Relaxed crystal structures

GdPt3B (P4mm), relaxed in r2SCAN:
{"group": "P4mm", "cell": {"a": 3.974, "c": 5.062}, "sites": [["Gd", "1a", 0, 0, 0], ["Pt", "1b", 0.5, 0.5, 0.1194], ["Pt", "2c", 0.5, 0, 0.52], ["B", "1b", 0.5, 0.5, 0.7107]]}

GdPt5B2 (C2/m), relaxed in r2SCAN:
{"group": "C2/m", "cell": {"a": 15.74, "b": 5.554, "c": 5.599, "beta": 99.89}, "sites": [["Gd", "4i", 0.2535, 0, 0.2586], ["Pt", "4i", 0.292, 0, 0.7779], ["Pt", "8j", 0.0848, 0.2396, 0.4208], ["Pt", "8j", 0.0807, 0.242, 0.9026], ["B", "4i", 0.1619, 0, 0.7113], ["B", "4i", 0.033, 0.5, 0.1576]]}

GdPt5B2 (Cmc21), relaxed in r2SCAN:
{"group": "Cmc2_1", "cell": {"a": 5.5, "b": 5.547, "c": 15.732}, "sites": [["Gd", "4a", 0, 0.1186, 0], ["Pt", "4a", 0, 0.3773, 0.4461], ["Pt", "8b", 0.2473, 0.3756, 0.1514], ["Pt", "8b", 0.2491, 0.3736, 0.8176], ["B", "4a", 0, 0.1208, 0.7609], ["B", "4a", 0, 0.3713, 0.5784]]}

Pt2B (Cmc21), no spin, relaxed in r2SCAN:
{"group": "Cmc2_1", "cell": {"a": 5.534, "b": 5.589, "c": 5.155}, "sites": [["Pt", "8b", 0.2498, 0.399, 0.5], ["B", "4a", 0, 0.1529, 0.3192]]}

GdPd7B2 (C222), relaxed in r2SCAN:
{"group": "C222", "cell": {"a": 18.652, "b": 3.995, "c": 3.979}, "sites": [["Gd", "2a", 0, 0, 0], ["Pd", "2c", 0.5, 0, 0.5], ["Pd", "4e", 0.3811, 0, 0], ["Pd", "4f", 0.1179, 0, 0.5], ["Pd", "4k", 0.25, 0.25, 0.2564], ["B", "4e", 0.1663, 0, 0]]}

Pd4B (C222), no spin, relaxed in r2SCAN:
{"group": "C222", "cell": {"a": 18.171, "b": 3.925, "c": 3.85}, "sites": [["Pd", "2a", 0, 0, 0], ["Pd", "2c", 0.5, 0, 0.5], ["Pd", "4e", 0.3866, 0, 0], ["Pd", "4f", 0.1118, 0, 0.5], ["Pd", "4k", 0.25, 0.25, 0.2594], ["B", "4e", 0.1639, 0, 0]]}

Gd2Pt12B5 (Cm), relaxed in r2SCAN:
{"group": "Cm", "cell": {"a": 5.589, "b": 5.543, "c": 18.081, "beta": 93.3}, "sites": [["Gd", "2a", 0, 0, 0], ["Gd", "2a", 0.0526, 0, 0.2855], ["Pt", "2a", 0.4931, 0, 0.9613], ["Pt", "2a", 0.5465, 0, 0.2458], ["Pt", "4b", 0.2756, 0.2498, 0.1336], ["Pt", "4b", 0.3391, 0.2481, 0.4203], ["Pt", "4b", 0.1321, 0.2501, 0.5645], ["Pt", "4b", 0.4631, 0.2493, 0.7075], ["Pt", "4b", 0.2245, 0.2487, 0.8495], ["B", "2a", 0.5144, 0, 0.0762], ["B", "2a", 0.5787, 0, 0.3609], ["B", "2a", 0.8781, 0, 0.5143], ["B", "2a", 0.2047, 0, 0.6556], ["B", "2a", 0.9585, 0, 0.8014]]}

Pt2B (Imm2), no spin, relaxed in r2SCAN:
{"group": "Imm2", "cell": {"a": 3.208, "b": 5.489, "c": 4.534}, "sites": [["Pt", "4d", 0, 0.2524, 0], ["B", "2a", 0, 0, 0.3808]]}

Pt2B (P41), no spin, relaxed in r2SCAN:
{"group": "P4_1", "cell": {"a": 3.913, "c": 10.392}, "sites": [["B", "4a", 0.3067, 0.0076, 0], ["Pt", "4a", 0.8051, -0.0039, 0.0916], ["Pt", "4a", 0.307, 0.4981, 0.0958]]}

Pt2B (Pc), no spin, relaxed in r2SCAN:
{"group": "Pc", "cell": {"a": 3.883, "b": 3.928, "c": 5.702, "beta": 113.6}, "sites": [["B", "2a", 0, 0.155, 0], ["Pt", "2a", 0.6186, 0.158, 0.187], ["Pt", "2a", 0.1194, 0.6548, 0.1876]]}

Gd2Pt12B5 (P1), relaxed in r2SCAN:
{"group": "P1", "cell": {"a": 3.917, "b": 3.933, "c": 18.166, "alpha": 87.58, "beta": 92.76, "gamma": 89.81}, "sites": [["Gd", "1a", 0, 0, 0], ["Gd", "1a", 0.0676, 0.9451, 0.2846], ["Pt", "1a", 0.4913, 0.5079, 0.959], ["Pt", "1a", 0.5552, 0.4521, 0.2438], ["Pt", "1a", 0.5287, 0.9742, 0.1317], ["Pt", "1a", 0.0284, 0.4742, 0.1317], ["Pt", "1a", 0.5875, 0.9098, 0.4179], ["Pt", "1a", 0.0814, 0.4135, 0.4184], ["Pt", "1a", 0.8408, 0.124, 0.5632], ["Pt", "1a", 0.3427, 0.6213, 0.5627], ["Pt", "1a", 0.1671, 0.782, 0.7067], ["Pt", "1a", 0.6627, 0.285, 0.706], ["Pt", "1a", 0.4666, 0.0277, 0.848], ["Pt", "1a", 0.9641, 0.5292, 0.848], ["B", "1a", 0.5172, 0.4862, 0.0736], ["B", "1a", 0.5669, 0.4246, 0.3585], ["B", "1a", 0.3294, 0.1241, 0.5113], ["B", "1a", 0.6674, 0.7944, 0.6533], ["B", "1a", 0.9609, 0.0439, 0.7988]]}

Gd2Pt12B5 (P1), relaxed in r2SCAN:
{"group": "P1", "cell": {"a": 3.905, "b": 3.906, "c": 18.398, "alpha": 93.23, "beta": 86.56, "gamma": 89.82}, "sites": [["Gd", "1a", 0, 0, 0], ["Gd", "1a", 0.1131, 0.3447, 0.429], ["Pt", "1a", 0.5089, 0.4847, 0.9547], ["Pt", "1a", 0.629, 0.8367, 0.3834], ["Pt", "1a", 0.4603, 0.0235, 0.1306], ["Pt", "1a", 0.9554, 0.529, 0.1306], ["Pt", "1a", 0.6617, 0.3099, 0.273], ["Pt", "1a", 0.163, 0.808, 0.2731], ["Pt", "1a", 0.5783, 0.3914, 0.5602], ["Pt", "1a", 0.0835, 0.8851, 0.56], ["Pt", "1a", 0.2983, 0.1955, 0.7035], ["Pt", "1a", 0.7963, 0.6963, 0.7034], ["Pt", "1a", 0.5367, 0.9549, 0.8449], ["Pt", "1a", 0.0353, 0.4536, 0.8448], ["B", "1a", 0.4736, 0.5071, 0.0683], ["B", "1a", 0.1727, 0.2922, 0.2244], ["B", "1a", 0.5995, 0.8713, 0.4967], ["B", "1a", 0.8208, 0.1824, 0.6518], ["B", "1a", 0.0566, 0.9339, 0.7952]]}
